Relaxed structures: P63/mmc Be(0001) on P63/mmc Ru(0001)

13 cells of Be(0001) on 9 of Ru(0001), with [52-70] along [11-20]; the film is strained by −0.7% and −0.7% in the plane and +0.1% along its normal. The learned potential PET-MAD placed the film on the substrate, for up to three pairs of terminations. DFT then relaxed up to 6 Å on each side of the interface, with the rest of the substrate held and the rest of the film rigid, and the same atoms of each slab alone.

The interface (Be78Ru54), relaxed in r2SCAN+rVV10:
132
Lattice="8.0975 0 0 -4.0488 7.0126 0 0 0 34.56" pbc="T T F"
Ru 0.001 1.557 6.513
Ru 2.7 1.557 6.513
Ru 5.399 1.557 6.513
Ru -1.349 3.895 6.513
Ru 1.35 3.895 6.513
Ru 4.05 3.895 6.513
Ru -2.698 6.232 6.513
Ru 0.001 6.232 6.513
Ru 2.7 6.232 6.513
Ru 1.35 0.779 8.566
Ru 4.049 0.779 8.566
Ru 6.748 0.779 8.566
Ru 0 3.117 8.566
Ru 2.699 3.117 8.566
Ru 5.399 3.117 8.566
Ru -1.349 5.455 8.566
Ru 1.35 5.455 8.566
Ru 4.049 5.455 8.566
Ru -0.001 1.557 10.717
Ru 2.699 1.557 10.717
Ru 5.398 1.557 10.717
Ru -1.35 3.895 10.717
Ru 1.349 3.895 10.717
Ru 4.048 3.895 10.717
Ru -2.7 6.232 10.717
Ru -0.001 6.232 10.717
Ru 2.699 6.232 10.717
Ru 1.37 0.766 12.868
Ru 4.074 0.762 12.877
Ru 6.774 0.767 12.868
Ru 0.028 3.097 12.885
Ru 2.722 3.101 12.868
Ru 5.432 3.107 12.874
Ru -1.315 5.433 12.872
Ru 1.377 5.429 12.868
Ru 4.077 5.44 12.862
Ru 2.699 1.542 14.966
Ru 0.003 1.563 15.006
Ru 5.417 1.565 14.965
Ru -1.311 3.889 15.011
Ru 1.369 3.863 14.999
Ru 4.066 3.882 14.96
Ru -2.681 6.225 14.957
Ru 0.03 6.211 14.965
Ru 2.712 6.224 14.957
Ru 4.072 0.76 17.023
Ru 4.069 5.441 17.004
Ru 1.334 0.748 17.065
Ru 6.702 0.745 17.055
Ru 2.788 3.06 17.062
Ru 5.42 3.136 17.068
Ru 1.405 5.42 17.054
Ru -1.32 5.519 17.061
Ru 0.021 3.106 17.238
Be 5.282 0.335 19.013
Be -0.405 1.015 19.045
Be 3.83 2.04 19.006
Be 2.033 3.8 19.031
Be 4.316 4.148 18.955
Be -1.588 4.522 19.049
Be 2.804 5.878 18.956
Be -3.033 6.32 18.962
Be -0.965 6.925 19.017
Be 1.669 1.678 19.104
Be 6.053 2.39 19.101
Be 0.432 5.251 19.105
Be 0.019 3.112 19.406
Be 4.051 5.449 20.827
Be 6.565 0.076 20.859
Be 0.671 0.593 20.886
Be 2.825 1.128 20.9
Be 4.983 1.657 20.897
Be 3.402 3.29 20.862
Be 5.573 3.789 20.88
Be 1.852 4.94 20.875
Be -1.862 5.966 20.861
Be 0.31 6.543 20.889
Be -0.935 2.187 20.968
Be 1.275 2.756 20.97
Be -0.34 4.378 20.965
Be 5.305 0.396 22.684
Be 7.485 0.925 22.692
Be 1.568 1.473 22.698
Be 3.745 2.029 22.685
Be 5.916 2.566 22.697
Be 0.009 3.103 22.724
Be 2.198 3.654 22.693
Be 4.36 4.186 22.68
Be -1.569 4.72 22.695
Be 0.632 5.263 22.701
Be 2.814 5.798 22.68
Be -3.113 6.328 22.68
Be -0.933 6.867 22.684
Be 6.548 0.048 24.486
Be 0.63 0.588 24.486
Be 2.811 1.127 24.486
Be 4.991 1.667 24.486
Be -0.927 2.206 24.486
Be 1.253 2.745 24.486
Be 3.433 3.285 24.486
Be 5.614 3.824 24.486
Be -0.304 4.364 24.486
Be 1.876 4.903 24.486
Be 4.056 5.443 24.486
Be -1.861 5.982 24.486
Be 0.319 6.521 24.486
Be 5.301 0.406 26.272
Be 7.481 0.946 26.272
Be 1.564 1.485 26.272
Be 3.744 2.025 26.272
Be 5.924 2.564 26.272
Be 0.006 3.103 26.272
Be 2.186 3.643 26.272
Be 4.366 4.182 26.272
Be -1.551 4.722 26.272
Be 0.629 5.261 26.272
Be 2.809 5.801 26.272
Be -3.108 6.34 26.272
Be -0.928 6.879 26.272
Be 6.55 0.044 28.104
Be 0.632 0.584 28.104
Be 2.813 1.123 28.104
Be 4.993 1.663 28.104
Be -0.925 2.202 28.104
Be 1.255 2.742 28.104
Be 3.435 3.281 28.104
Be 5.616 3.82 28.104
Be -0.302 4.36 28.104
Be 1.878 4.899 28.104
Be 4.058 5.439 28.104
Be -1.859 5.978 28.104
Be 0.321 6.518 28.104

The strained slab of P63/mmc Be(0001) alone (Be78), relaxed in r2SCAN+rVV10:
78
Lattice="8.0975 0 0 -4.0488 7.0126 0 0 0 22.4" pbc="T T F"
Be 5.255 0.419 6.623
Be 7.435 0.958 6.623
Be 1.518 1.498 6.623
Be 3.698 2.037 6.623
Be 5.878 2.576 6.623
Be -0.039 3.116 6.623
Be 2.141 3.655 6.623
Be 4.321 4.195 6.623
Be -1.596 4.734 6.623
Be 0.584 5.273 6.623
Be 2.764 5.813 6.623
Be -3.154 6.352 6.623
Be -0.974 6.892 6.623
Be 6.531 0.05 8.481
Be 0.613 0.589 8.481
Be 2.794 1.129 8.481
Be 4.974 1.668 8.481
Be -0.944 2.208 8.481
Be 1.236 2.747 8.481
Be 3.416 3.287 8.481
Be 5.597 3.826 8.481
Be -0.321 4.365 8.481
Be 1.859 4.905 8.481
Be 4.039 5.444 8.481
Be -1.878 5.984 8.481
Be 0.302 6.523 8.481
Be 5.289 0.404 10.285
Be 7.469 0.944 10.285
Be 1.552 1.483 10.285
Be 3.732 2.023 10.285
Be 5.912 2.562 10.285
Be -0.005 3.102 10.285
Be 2.175 3.641 10.285
Be 4.355 4.18 10.285
Be -1.562 4.72 10.285
Be 0.618 5.259 10.285
Be 2.798 5.799 10.285
Be -3.12 6.338 10.285
Be -0.94 6.878 10.285
Be 6.54 0.047 12.089
Be 0.622 0.587 12.089
Be 2.802 1.126 12.089
Be 4.982 1.666 12.089
Be -0.935 2.205 12.089
Be 1.245 2.744 12.089
Be 3.425 3.284 12.089
Be 5.605 3.823 12.089
Be -0.312 4.363 12.089
Be 1.868 4.902 12.089
Be 4.048 5.442 12.089
Be -1.869 5.981 12.089
Be 0.311 6.521 12.089
Be 5.293 0.405 13.875
Be 7.473 0.945 13.875
Be 1.555 1.484 13.875
Be 3.735 2.024 13.875
Be 5.915 2.563 13.875
Be -0.002 3.103 13.875
Be 2.178 3.642 13.875
Be 4.358 4.181 13.875
Be -1.559 4.721 13.875
Be 0.621 5.26 13.875
Be 2.801 5.8 13.875
Be -3.116 6.339 13.875
Be -0.936 6.878 13.875
Be 6.542 0.044 15.708
Be 0.624 0.583 15.708
Be 2.804 1.122 15.708
Be 4.985 1.662 15.708
Be -0.933 2.201 15.708
Be 1.247 2.741 15.708
Be 3.427 3.28 15.708
Be 5.607 3.82 15.708
Be -0.31 4.359 15.708
Be 1.87 4.898 15.708
Be 4.05 5.438 15.708
Be -1.867 5.977 15.708
Be 0.313 6.517 15.708
